Relaxed structures from a DFT study of Cl on O's site in a stack of orthorhombic Hf0.5Zr0.5O2 between TiN(111) electrodes with 5.6 more O per nm²

They can include metastable forms and reference structures, such as a clean host or a free molecule. Learned potentials proposed many of the starting structures, and made any amorphous part.

A periodic cell (ClHf36N60O161Ti80Zr36), relaxed in r2SCAN:
374
Lattice="15.1531 0 0 0 10.5307 0 -0.4786 1.3889 25.1728" pbc="T T T"
Ti 1.701 2.52 0.017
Ti 7.671 2.548 0.009
Ti 4.642 2.591 0.011
Ti 9.155 5.111 0.027
Ti 1.672 7.798 0.033
Ti 7.713 7.825 0
Ti 10.69 7.841 0.015
Ti 4.625 7.865 0.003
Ti 3.15 10.387 0.04
Ti 9.161 10.36 0.032
Ti 3.185 5.143 0.063
N 13.75 0.86 1.031
N 12.222 3.475 0.98
N 1.64 0.792 1.116
N 4.66 0.811 1.113
N 7.672 0.799 1.119
N 10.691 0.797 1.078
N 0.158 3.454 1.061
N 6.168 3.455 1.11
N 10.72 6.041 1.059
N 1.625 6.051 1.104
N 4.666 6.096 1.135
N 7.672 6.064 1.117
N 13.755 6.109 1.09
N 0.11 8.72 1.067
N 6.173 8.719 1.1
N 12.238 8.738 1.065
N 3.163 3.425 1.161
N 9.163 3.402 1.152
N 3.152 8.687 1.161
N 9.193 8.665 1.155
Ti 12.249 1.72 2.229
Ti 13.761 4.33 2.223
Ti 13.742 9.615 2.24
Ti 0.089 1.694 2.258
Ti 3.14 1.688 2.292
Ti 6.168 1.702 2.3
Ti 9.202 1.682 2.285
Ti 1.631 4.315 2.278
Ti 4.676 4.311 2.322
Ti 7.672 4.3 2.316
Ti 10.704 4.295 2.259
Ti 0.088 6.959 2.271
Ti 3.167 6.967 2.31
Ti 6.171 6.97 2.298
Ti 9.201 6.952 2.292
Ti 12.247 6.976 2.278
Ti 1.631 9.578 2.275
Ti 4.659 9.577 2.315
Ti 7.686 9.569 2.313
Ti 10.709 9.576 2.273
N 1.62 2.573 3.522
N 10.723 2.564 3.515
N 13.747 2.581 3.493
N 0.103 5.209 3.504
N 3.142 5.215 3.535
N 9.2 5.187 3.537
N 12.237 5.206 3.492
N 1.612 7.829 3.517
N 10.724 7.825 3.528
N 13.742 7.84 3.504
N 0.094 10.476 3.496
N 3.147 10.474 3.535
N 9.198 10.454 3.54
N 12.234 10.484 3.487
N 7.688 2.547 3.567
N 4.664 2.559 3.558
N 6.175 5.197 3.554
N 4.668 7.837 3.566
N 7.69 7.812 3.562
N 6.172 10.455 3.553
Ti 1.605 0.819 4.746
Ti 13.738 0.807 4.742
Ti 0.101 3.471 4.748
Ti 12.247 3.465 4.737
Ti 0.09 8.729 4.737
Ti 12.243 8.727 4.746
Ti 4.674 0.805 4.806
Ti 7.676 0.775 4.811
Ti 10.721 0.813 4.758
Ti 6.186 3.434 4.814
Ti 3.135 3.471 4.766
Ti 9.209 3.452 4.785
Ti 7.678 6.04 4.812
Ti 1.609 6.087 4.766
Ti 4.667 6.076 4.798
Ti 10.718 6.069 4.767
Ti 13.746 6.06 4.763
Ti 3.132 8.722 4.778
Ti 6.187 8.692 4.811
Ti 9.202 8.711 4.783
N 0.101 1.688 5.946
N 12.242 1.712 5.934
N 10.733 4.347 5.907
N 13.738 4.338 5.947
N 1.621 4.358 5.913
N 4.637 4.378 5.93
N 12.241 6.968 5.939
N 1.543 9.573 5.853
N 10.731 9.615 5.905
N 13.733 9.604 5.935
N 6.178 1.642 6.047
N 3.142 1.73 5.952
N 9.213 1.666 5.986
N 7.705 4.297 6.013
N 6.173 6.909 6.041
N 9.218 6.931 5.984
N 0.108 6.954 5.964
N 3.138 6.999 5.962
N 7.734 9.542 5.979
N 4.637 9.607 5.996
Ti 2.946 10.438 6.941
Ti 1.631 2.635 7.016
Ti 10.751 2.636 7.022
Ti 13.754 2.607 7.034
Ti 4.659 2.712 7.008
Ti 0.123 5.175 7.049
Ti 3.102 5.245 7.035
Ti 12.186 5.202 7.023
Ti 1.639 7.9 7.037
Ti 10.759 7.904 7.03
Ti 13.746 7.87 7.035
Ti 0.106 10.451 7.038
Ti 12.194 10.474 7.017
Ti 7.704 2.546 7.083
Ti 6.164 5.113 7.106
Ti 9.259 5.171 7.078
Ti 7.71 7.8 7.092
Ti 4.647 7.881 7.085
Ti 6.252 10.322 7.07
Ti 9.267 10.426 7.076
O 10.744 0.878 8.248
O 1.537 0.889 8.264
O 3.14 3.542 8.266
O 12.269 3.488 8.338
O 1.589 6.154 8.293
O 10.739 6.163 8.266
O 3.112 8.793 8.318
O 12.278 8.771 8.311
O 13.937 0.802 8.516
O 9.369 3.286 8.512
O -0.032 3.426 8.527
O 4.55 5.914 8.537
O 7.522 5.912 8.526
O 13.966 6.065 8.533
O 9.357 8.549 8.511
O -0.043 8.692 8.54
O 7.475 0.649 8.619
Cl 4.362 0.833 8.577
O 6.449 3.255 8.619
O 6.349 8.545 8.563
Hf 0.48 1.749 9.784
Hf 13.478 4.398 9.767
Hf 0.456 6.992 9.782
Hf 13.475 9.663 9.757
Hf 8.081 4.239 9.862
Hf 5.883 6.792 9.889
Hf 8.035 9.446 9.862
Hf 10.654 1.956 9.979
Hf 3.342 4.528 10.042
Hf 10.613 7.198 10.016
Hf 6.096 1.604 10.071
Hf 3.278 9.681 10.172
O 12.094 5.778 10.6
O 12.105 11.077 10.627
O 1.887 3.101 10.65
O 9.276 5.758 10.706
O 1.831 8.328 10.708
O 9.358 11.071 10.743
O 4.655 3.091 10.812
O 1.916 5.812 10.844
O 12.04 8.517 10.824
O 12.067 3.239 10.865
O 6.702 5.222 10.937
O 7.237 7.841 10.944
O 4.66 8.344 10.856
O 1.919 11.089 10.864
O 7.262 2.712 11.106
O 14.548 3.164 11.134
O 14.513 8.424 11.144
O 6.852 10.524 11.1
O 14.587 11.048 11.135
O 9.54 3.282 11.233
O 14.576 5.789 11.161
O 9.464 8.624 11.19
O 4.454 5.884 11.264
O 4.508 11.121 11.3
Zr 13.083 1.892 12.146
Zr 3.113 2.054 12.106
Zr 10.89 4.674 12.087
Zr 3.101 7.292 12.146
Zr 10.884 9.995 12.054
Zr 0.915 4.495 12.169
Zr 13.061 7.182 12.155
Zr 0.896 9.768 12.195
O 10.688 6.791 12.27
Zr 5.532 4.3 12.443
Zr 8.477 7 12.416
Zr 8.52 1.636 12.459
Zr 5.503 9.592 12.503
O 1.684 3.021 13.444
O 11.863 3.176 13.403
O 12.432 5.614 13.37
O 7.116 5.748 13.446
O 2.146 5.805 13.439
O 11.928 8.515 13.415
O 12.33 10.954 13.411
O 1.675 8.298 13.478
O 6.926 8.367 13.466
O 7.066 11.014 13.542
O 2.134 11.065 13.455
O 6.883 3.11 13.556
O 4.342 2.621 13.71
O 4.358 7.909 13.722
O 9.632 10.504 13.668
O 9.687 5.173 13.759
O 14.232 2.411 13.88
O -0.163 5.028 13.928
O 14.23 7.673 13.876
O -0.214 10.326 13.897
O 9.264 2.557 14.092
O 4.732 5.22 14.085
O 9.236 7.847 14.118
O 4.707 10.48 14.143
Hf 10.951 1.571 14.614
Hf 10.956 6.842 14.557
Hf 0.748 1.533 14.715
Hf 3.059 4.198 14.662
Hf 13.284 4.159 14.665
Hf 0.743 6.791 14.711
Hf 3.033 9.465 14.703
Hf 13.269 9.458 14.689
Hf 5.846 1.618 14.797
Hf 8.143 4.225 14.758
Hf 5.877 6.854 14.75
Hf 8.126 9.509 14.763
O 12.223 5.579 15.844
O 11.89 2.931 15.9
O 11.872 8.201 15.895
O 12.222 10.833 15.921
O 1.779 2.918 15.966
O 2.124 5.55 15.972
O 7.15 5.586 15.997
O 1.777 8.176 15.988
O 6.828 8.227 16.019
O 2.104 10.816 15.997
O 7.146 10.858 16.04
O 6.828 2.955 16.07
O 9.847 6.314 16.313
O 9.837 1.032 16.352
O 4.162 3.666 16.391
O 14.259 3.655 16.449
O -0.264 6.278 16.449
O 4.145 8.941 16.424
O 14.275 8.925 16.432
O -0.274 1.007 16.455
O 4.795 1.087 16.547
O 9.187 3.695 16.481
O 4.808 6.354 16.498
O 9.176 8.988 16.493
Zr 10.866 4.572 17.148
Zr 13.226 1.906 17.216
Zr 13.232 7.19 17.179
Zr 10.845 9.827 17.217
Zr 3.132 1.933 17.302
Zr 8.234 1.912 17.282
Zr 0.752 4.541 17.264
Zr 5.772 4.556 17.303
Zr 3.154 7.188 17.288
Zr 8.259 7.173 17.264
Zr 0.74 9.807 17.308
Zr 5.771 9.819 17.303
O 12.217 5.838 18.407
O 11.853 3.202 18.454
O 7.152 5.896 18.548
O 11.878 8.467 18.461
O 12.206 11.107 18.52
O 1.782 3.245 18.578
O 6.842 3.269 18.625
O 2.1 5.867 18.567
O 1.8 8.508 18.591
O 6.829 8.521 18.615
O 2.088 11.148 18.594
O 7.157 11.147 18.567
O 9.794 5.196 18.831
O 14.278 2.516 18.926
O 14.279 7.827 18.916
O 9.801 10.444 18.933
O 9.232 2.543 18.99
O 4.18 2.582 19.017
O -0.297 5.177 18.965
O 4.726 5.194 18.999
O 4.193 7.841 19.011
O 9.248 7.822 18.96
O -0.293 10.431 19.027
O 4.738 10.458 19.018
Hf 13.18 4.252 19.689
Hf 10.921 6.884 19.712
Hf 10.871 1.637 19.77
Hf 0.716 1.655 19.83
Hf 5.834 1.66 19.797
Hf 8.253 4.305 19.807
Hf 0.713 6.908 19.772
Hf 5.84 6.922 19.804
Hf 8.208 9.527 19.823
Hf 13.183 9.506 19.76
Hf 3.104 4.28 19.851
Hf 3.143 9.531 19.853
O 12.182 5.574 20.918
O 11.863 2.955 21.029
O 11.836 8.227 21.024
O 7.113 5.547 21.093
O 7.126 10.824 21.095
O 12.205 10.9 21.123
O 1.712 2.959 21.17
O 6.774 2.953 21.224
O 2.078 5.606 21.163
O 9.699 6.189 21.223
O 1.691 8.232 21.179
O 6.818 8.185 21.238
O 2.131 10.855 21.179
O 14.233 3.614 21.323
O 9.252 3.578 21.44
O -0.342 6.323 21.399
O 4.727 6.261 21.414
O 14.178 8.941 21.414
O 4.761 11.535 21.433
O 9.731 11.473 21.364
O 4.13 3.618 21.543
O 9.25 8.832 21.472
O -0.308 11.524 21.517
O 4.141 8.852 21.551
Zr 8.216 1.894 22.247
Zr 10.83 9.793 22.227
Zr 3.16 1.9 22.282
Zr 13.285 2.051 22.339
Zr 10.852 4.659 22.282
Zr 8.259 7.028 22.308
Zr 3.132 7.089 22.326
Zr 0.612 9.775 22.265
Zr 0.472 4.674 22.356
Zr 5.694 4.658 22.39
Zr 5.703 9.892 22.389
Zr 13.275 7.226 22.507
O 11.698 6.239 23.293
O 14.053 5.451 23.587
O 11.809 3.187 23.717
O 9.498 5.362 23.722
O 11.806 8.739 23.741
O -0.327 2.996 23.807
O 6.979 5.816 23.765
O -0.29 8.389 23.808
O 7.149 11.011 23.778
O 5.679 3.191 23.915
O 1.432 5.716 23.893
O 4.185 5.718 23.853
O 5.68 8.476 23.935
O 1.194 10.912 23.919
O 10.182 10.903 23.929
O 4.18 10.973 23.855
O 13.28 11.137 23.867
O 8.62 2.872 23.99
O 2.697 2.983 23.968
O 8.677 8.205 23.975
O 2.682 8.287 23.957
Ti 10.13 3.94 25.143
Ti 13.352 4.017 25.061
Ti -0.384 6.613 25.09
Ti 13.277 9.254 25.099
Ti -0.329 11.879 25.135
Ti 11.738 11.885 25.134
Ti 5.65 6.601 25.169
Ti 11.79 6.659 25.167
Ti 5.681 11.861 25.155

A periodic cell (ClHf36N60O161Ti80Zr36), relaxed in r2SCAN:
374
Lattice="15.1531 0 0 0 10.5307 0 -0.4786 1.3889 25.1728" pbc="T T T"
Ti 1.716 2.527 0.022
Ti 4.656 2.593 0.016
Ti 7.685 2.551 0.007
Ti 9.17 5.119 0.028
Ti 6.142 5.225 -0.002
Ti 1.688 7.804 0.04
Ti 7.718 7.83 0.001
Ti 10.711 7.842 0.018
Ti 4.642 7.871 0.009
Ti 3.161 10.396 0.045
Ti 9.178 10.37 0.03
Ti 3.196 5.153 0.071
N 13.765 0.868 1.036
N 12.237 3.483 0.98
N 1.655 0.802 1.123
N 4.673 0.816 1.118
N 7.684 0.807 1.12
N 10.707 0.805 1.078
N 0.175 3.463 1.067
N 6.179 3.46 1.112
N 10.733 6.048 1.063
N 1.641 6.061 1.113
N 4.678 6.103 1.143
N 7.685 6.073 1.117
N 13.772 6.121 1.095
N 0.131 8.731 1.073
N 6.186 8.723 1.106
N 12.253 8.747 1.072
N 3.178 3.433 1.167
N 9.176 3.408 1.153
N 3.164 8.695 1.168
N 9.208 8.668 1.15
Ti 12.261 1.724 2.229
Ti 13.776 4.341 2.226
Ti 13.76 9.624 2.245
Ti 0.109 1.7 2.262
Ti 3.152 1.697 2.303
Ti 6.179 1.704 2.308
Ti 9.216 1.687 2.284
Ti 1.649 4.327 2.289
Ti 4.687 4.325 2.331
Ti 7.683 4.31 2.312
Ti 10.72 4.306 2.254
Ti 0.106 6.972 2.281
Ti 3.181 6.976 2.323
Ti 6.185 6.968 2.313
Ti 9.212 6.955 2.294
Ti 12.258 6.982 2.283
Ti 1.649 9.597 2.292
Ti 4.677 9.588 2.318
Ti 7.697 9.574 2.307
Ti 10.721 9.588 2.276
N 1.637 2.584 3.53
N 10.736 2.573 3.512
N 13.76 2.592 3.49
N 0.12 5.222 3.512
N 9.211 5.191 3.538
N 12.252 5.214 3.494
N 10.736 7.832 3.528
N 1.635 7.853 3.533
N 13.764 7.852 3.506
N 0.117 10.488 3.508
N 9.21 10.456 3.54
N 12.246 10.49 3.488
N 4.675 2.568 3.565
N 7.702 2.556 3.562
N 3.163 5.219 3.55
N 6.187 5.197 3.567
N 4.684 7.848 3.574
N 7.699 7.823 3.566
N 3.162 10.486 3.552
N 6.185 10.459 3.557
Ti 13.752 0.822 4.735
Ti 0.116 3.476 4.75
Ti 12.257 3.474 4.736
Ti 1.624 0.843 4.774
Ti 4.673 0.823 4.816
Ti 7.698 0.779 4.793
Ti 10.736 0.813 4.763
Ti 6.204 3.43 4.818
Ti 3.161 3.469 4.797
Ti 9.223 3.458 4.783
Ti 1.633 6.105 4.776
Ti 4.677 6.1 4.806
Ti 7.692 6.055 4.818
Ti 10.726 6.073 4.77
Ti 13.765 6.083 4.758
Ti 0.108 8.738 4.752
Ti 3.169 8.73 4.796
Ti 6.196 8.705 4.833
Ti 9.221 8.7 4.774
Ti 12.267 8.735 4.75
N 0.102 1.707 5.931
N 12.246 1.724 5.921
N 1.636 4.378 5.923
N 10.74 4.353 5.912
N 12.259 6.981 5.935
N 1.615 9.642 5.943
N 10.735 9.624 5.925
N 13.735 9.602 5.918
N 3.129 1.74 5.977
N 6.203 1.662 5.987
N 9.239 1.673 5.968
N 4.665 4.327 5.992
N 7.718 4.286 6.022
N 13.751 4.343 5.952
N 6.185 6.92 6.05
N 9.231 6.934 5.977
N 0.125 6.974 5.961
N 3.157 7.027 5.958
N 4.684 9.606 6.014
N 7.732 9.55 6.005
Ti 10.764 2.642 7.022
Ti 13.751 2.587 7.04
Ti 1.6 2.661 7.022
Ti 0.129 5.211 7.046
Ti 12.195 5.22 7.019
Ti 3.118 5.302 7.038
Ti 1.664 7.909 7.04
Ti 10.762 7.892 7.022
Ti 13.763 7.876 7.036
Ti 0.047 10.487 7.027
Ti 3.105 10.481 7.034
Ti 12.228 10.5 7.024
Ti 7.726 2.501 7.089
Ti 4.691 2.587 7.096
Ti 6.183 5.113 7.109
Ti 9.263 5.186 7.078
Ti 7.731 7.798 7.096
Ti 4.656 7.871 7.115
Ti 6.232 10.454 7.091
Ti 9.233 10.463 7.085
O 1.362 0.908 8.246
O 10.751 0.886 8.242
O 12.28 3.513 8.313
O 3.07 3.675 8.251
O 1.584 6.187 8.295
O 10.748 6.162 8.263
O 3.128 8.797 8.341
O 12.28 8.774 8.29
O 7.655 0.621 8.53
O 13.847 0.792 8.483
O 6.407 3.298 8.536
O 9.367 3.287 8.503
O -0.055 3.427 8.534
O 7.541 5.888 8.525
O 4.563 5.953 8.519
O 13.959 6.066 8.525
O 9.365 8.528 8.504
O -0.061 8.699 8.544
O 6.396 8.496 8.565
Cl 3.745 1.294 8.944
Hf 6.002 1.503 9.807
Hf 0.464 1.766 9.833
Hf 13.464 4.399 9.765
Hf 0.453 7.005 9.795
Hf 13.45 9.658 9.756
Hf 8.056 4.177 9.872
Hf 5.9 6.774 9.894
Hf 8.038 9.421 9.868
Hf 10.622 1.925 9.993
Hf 10.595 7.176 10.023
Hf 3.329 4.529 10.067
Hf 3.303 9.688 10.187
O 12.085 5.766 10.604
O 12.076 11.054 10.626
O 1.86 3.108 10.671
O 9.272 5.723 10.716
O 1.828 8.327 10.71
O 4.646 3.107 10.83
O 12.035 3.224 10.842
O 12.026 8.498 10.815
O 9.336 11.036 10.757
O 7.263 2.573 10.93
O 6.694 5.177 10.937
O 1.904 5.816 10.855
O 4.666 8.321 10.861
O 1.874 11.07 10.893
O 7.246 7.803 10.96
O 6.766 10.465 10.986
O 14.512 3.173 11.146
O 14.499 8.425 11.147
O 14.549 11.047 11.128
O 14.568 5.793 11.159
O 9.457 8.601 11.194
O 9.509 3.271 11.252
O 4.452 5.878 11.267
O 4.483 11.094 11.378
Zr 13.048 1.88 12.143
Zr 3.111 2.039 12.107
Zr 10.875 4.662 12.084
Zr 3.097 7.291 12.147
Zr 10.864 9.983 12.062
Zr 0.905 4.497 12.183
Zr 13.049 7.172 12.155
Zr 0.878 9.751 12.196
O 10.684 6.778 12.273
Zr 8.444 1.644 12.405
Zr 5.495 4.285 12.435
Zr 8.475 6.972 12.428
Zr 5.505 9.576 12.481
O 1.667 3.01 13.448
O 11.838 3.168 13.4
O 12.424 5.601 13.37
O 7.104 5.723 13.444
O 2.132 5.801 13.45
O 11.92 8.505 13.417
O 12.31 10.947 13.417
O 6.884 3.072 13.468
O 1.666 8.291 13.481
O 6.927 8.338 13.468
O 2.129 11.05 13.465
O 7.049 10.977 13.486
O 4.323 2.609 13.729
O 4.344 7.889 13.735
O 9.625 10.497 13.676
O 9.677 5.167 13.763
O 14.212 2.402 13.882
O -0.175 5.023 13.943
O 14.219 7.667 13.878
O -0.23 10.323 13.898
O 9.227 2.537 14.069
O 4.725 5.201 14.103
O 9.235 7.834 14.126
O 4.717 10.447 14.159
Hf 10.917 1.566 14.605
Hf 10.954 6.832 14.562
Hf 0.736 1.525 14.712
Hf 13.27 4.145 14.665
Hf 3.041 4.192 14.665
Hf 8.118 4.204 14.727
Hf 0.732 6.79 14.717
Hf 5.87 6.845 14.745
Hf 3.027 9.459 14.698
Hf 8.121 9.494 14.748
Hf 13.256 9.455 14.692
Hf 5.837 1.59 14.761
O 12.213 5.571 15.846
O 11.871 2.925 15.897
O 11.863 8.196 15.898
O 12.205 10.829 15.923
O 1.764 2.913 15.969
O 6.803 2.96 16.018
O 2.113 5.549 15.979
O 7.151 5.584 15.99
O 1.766 8.174 15.991
O 6.814 8.228 16.017
O 2.096 10.814 16.001
O 7.145 10.862 16.009
O 9.848 6.317 16.327
O 9.828 1.034 16.362
O 4.134 3.673 16.415
O 4.127 8.942 16.443
O 14.264 8.923 16.437
O -0.286 1.003 16.458
O 4.796 1.093 16.538
O 9.168 3.695 16.463
O 14.243 3.653 16.455
O -0.272 6.277 16.46
O 4.804 6.358 16.505
O 9.162 8.989 16.494
Zr 10.848 4.566 17.148
Zr 13.211 1.901 17.213
Zr 13.224 7.186 17.184
Zr 10.832 9.825 17.22
Zr 3.127 1.928 17.297
Zr 8.212 1.918 17.256
Zr 0.742 4.536 17.265
Zr 5.759 4.56 17.287
Zr 3.143 7.186 17.29
Zr 8.246 7.17 17.257
Zr 0.734 9.806 17.306
Zr 5.766 9.819 17.285
O 12.207 5.832 18.408
O 11.841 3.198 18.455
O 7.146 5.887 18.543
O 11.868 8.464 18.464
O 7.154 11.138 18.548
O 12.198 11.105 18.524
O 1.771 3.238 18.581
O 6.828 3.255 18.593
O 2.095 5.86 18.571
O 1.788 8.503 18.595
O 6.813 8.513 18.608
O 2.084 11.142 18.595
O 9.787 5.188 18.843
O 14.267 2.513 18.932
O 14.267 7.823 18.927
O 9.215 2.535 18.979
O 4.165 2.572 19.028
O -0.303 5.175 18.973
O 4.726 5.186 19.005
O 4.175 7.831 19.025
O 9.233 7.815 18.962
O -0.297 10.429 19.033
O 9.802 10.435 18.95
O 4.736 10.451 19.014
Hf 13.172 4.249 19.688
Hf 10.913 6.885 19.711
Hf 10.858 1.64 19.766
Hf 0.712 1.654 19.827
Hf 5.827 1.651 19.783
Hf 3.098 4.277 19.848
Hf 8.23 4.294 19.793
Hf 0.709 6.906 19.773
Hf 5.833 6.918 19.799
Hf 8.194 9.522 19.814
Hf 13.177 9.506 19.762
Hf 3.137 9.53 19.851
O 12.181 5.579 20.92
O 11.854 2.958 21.029
O 11.829 8.23 21.027
O 7.114 5.555 21.09
O 7.123 10.831 21.085
O 12.202 10.906 21.129
O 1.708 2.962 21.172
O 6.77 2.961 21.198
O 2.077 5.608 21.166
O 9.708 6.21 21.242
O 1.687 8.236 21.185
O 6.813 8.192 21.23
O 2.129 10.858 21.18
O 14.222 3.625 21.333
O 9.242 3.59 21.432
O -0.342 6.329 21.406
O 4.728 6.271 21.422
O 14.171 8.95 21.423
O 4.761 11.542 21.433
O 9.732 11.488 21.378
O 4.126 3.627 21.549
O 9.239 8.846 21.472
O -0.309 11.532 21.522
O 4.137 8.861 21.557
Zr 8.208 1.907 22.24
Zr 10.824 9.797 22.227
Zr 3.159 1.906 22.281
Zr 13.28 2.055 22.335
Zr 10.848 4.665 22.277
Zr 8.253 7.043 22.305
Zr 3.128 7.092 22.329
Zr 0.611 9.783 22.268
Zr 0.472 4.679 22.362
Zr 5.693 4.666 22.388
Zr 5.702 9.897 22.383
Zr 13.274 7.231 22.506
O 11.711 6.233 23.3
O 14.067 5.465 23.601
O 11.821 3.194 23.719
O 9.511 5.361 23.734
O 11.813 8.739 23.745
O -0.312 3.008 23.812
O 6.988 5.824 23.765
O -0.277 8.4 23.816
O 7.157 11.018 23.777
O 5.692 3.198 23.912
O 1.448 5.726 23.895
O 4.197 5.724 23.863
O 5.691 8.482 23.935
O 1.207 10.918 23.924
O 10.201 10.906 23.938
O 4.192 10.979 23.862
O 13.293 11.145 23.874
O 8.631 2.875 23.984
O 2.708 2.99 23.971
O 8.688 8.21 23.976
O 2.694 8.294 23.965
Ti 10.145 3.943 25.145
Ti 13.367 4.023 25.066
Ti -0.367 6.627 25.097
Ti 13.291 9.262 25.1
Ti -0.314 11.892 25.138
Ti 11.753 11.887 25.137
Ti 11.804 6.673 25.167
Ti 5.694 11.872 25.154
